Relaxed crystal structures

CaSiN2 (Cmce), relaxed in r2SCAN:
{"group": "Cmce", "cell": {"a": 5.403, "b": 10.911, "c": 6.81}, "sites": [["Ca", "8f", 0, 0.1761, 0.0711], ["Si", "8f", 0, 0.0612, 0.6425], ["N", "8e", 0.25, 0.3703, 0.25], ["N", "8f", 0, 0.0984, 0.3911]]}

Cs4SiTe4 (P-43m), relaxed in r2SCAN:
{"group": "P-43m", "cell": {"a": 7.576}, "sites": [["Si", "1a", 0, 0, 0], ["Te", "4e", 0.1943, 0.1943, 0.1943], ["Cs", "4e", 0.7133, 0.7133, 0.7133]]}

Na4SiTe4 (P-43m), relaxed in SCAN:
{"group": "P-43m", "cell": {"a": 6.489}, "sites": [["Si", "1a", 0, 0, 0], ["Te", "4e", 0.225, 0.225, 0.225], ["Na", "4e", 0.7278, 0.7278, 0.7278]]}

Ba3SiSe5 (I4/mcm), relaxed in SCAN:
{"group": "I4/mcm", "cell": {"a": 8.784, "c": 14.174}, "sites": [["Ba", "4a", 0, 0, 0.25], ["Ba", "8h", 0.6631, 0.1631, 0], ["Si", "4b", 0, 0.5, 0.25], ["Se", "4c", 0, 0, 0], ["Se", "16l", 0.1433, 0.6433, 0.1527]]}

Ba3SiSe5 (I4/mcm), relaxed in r2SCAN:
{"group": "I4/mcm", "cell": {"a": 8.801, "c": 14.191}, "sites": [["Ba", "4a", 0, 0, 0.25], ["Ba", "8h", 0.6632, 0.1632, 0], ["Si", "4b", 0, 0.5, 0.25], ["Se", "4c", 0, 0, 0], ["Se", "16l", 0.1432, 0.6432, 0.1527]]}

Na2SiO3 (Cmc21), relaxed in SCAN:
{"group": "Cmc2_1", "cell": {"a": 10.468, "b": 6.031, "c": 4.768}, "sites": [["Na", "8b", 0.1654, 0.338, 0], ["Si", "4a", 0, 0.1587, 0.5393], ["O", "8b", 0.1303, 0.2891, 0.4821], ["O", "4a", 0, 0.0874, 0.8798]]}

Cs4SiI3 (I-43m), relaxed in SCAN:
{"group": "I-43m", "cell": {"a": 15.141}, "sites": [["Si", "8c", 0.0569, 0.0569, 0.0569], ["Cs", "8c", 0.855, 0.855, 0.855], ["Cs", "24g", 0.1112, 0.1112, 0.3504], ["I", "24g", 0.8637, 0.8637, 0.6032]]}

Rb3SiTe3 (C2/m), relaxed in r2SCAN:
{"group": "C2/m", "cell": {"a": 9.986, "b": 14.253, "c": 9.16, "beta": 116.7}, "sites": [["Rb", "4e", 0.25, 0.25, 0], ["Rb", "4h", 0, 0.3367, 0.5], ["Rb", "4i", 0.7871, 0, 0.3232], ["Si", "4i", 0.1043, 0, 0.1358], ["Te", "4i", 0.3533, 0, 0.1235], ["Te", "8j", 0.0936, 0.1445, 0.2905]]}

Cs3SiTe3 (C2/m), relaxed in r2SCAN:
{"group": "C2/m", "cell": {"a": 10.348, "b": 14.917, "c": 9.443, "beta": 116.28}, "sites": [["Cs", "4e", 0.25, 0.25, 0], ["Cs", "4h", 0, 0.3322, 0.5], ["Cs", "4i", 0.7796, 0, 0.322], ["Si", "4i", 0.1004, 0, 0.1326], ["Te", "4i", 0.3432, 0, 0.1258], ["Te", "8j", 0.0891, 0.138, 0.2834]]}

RbAlSiTe4 (I222), relaxed in r2SCAN:
{"group": "I222", "cell": {"a": 9.146, "b": 9.035, "c": 6.619}, "sites": [["Rb", "2a", 0, 0, 0], ["Si", "2b", 0.5, 0, 0], ["Al", "2d", 0, 0.5, 0], ["Te", "8k", 0.1537, 0.6539, 0.2617]]}
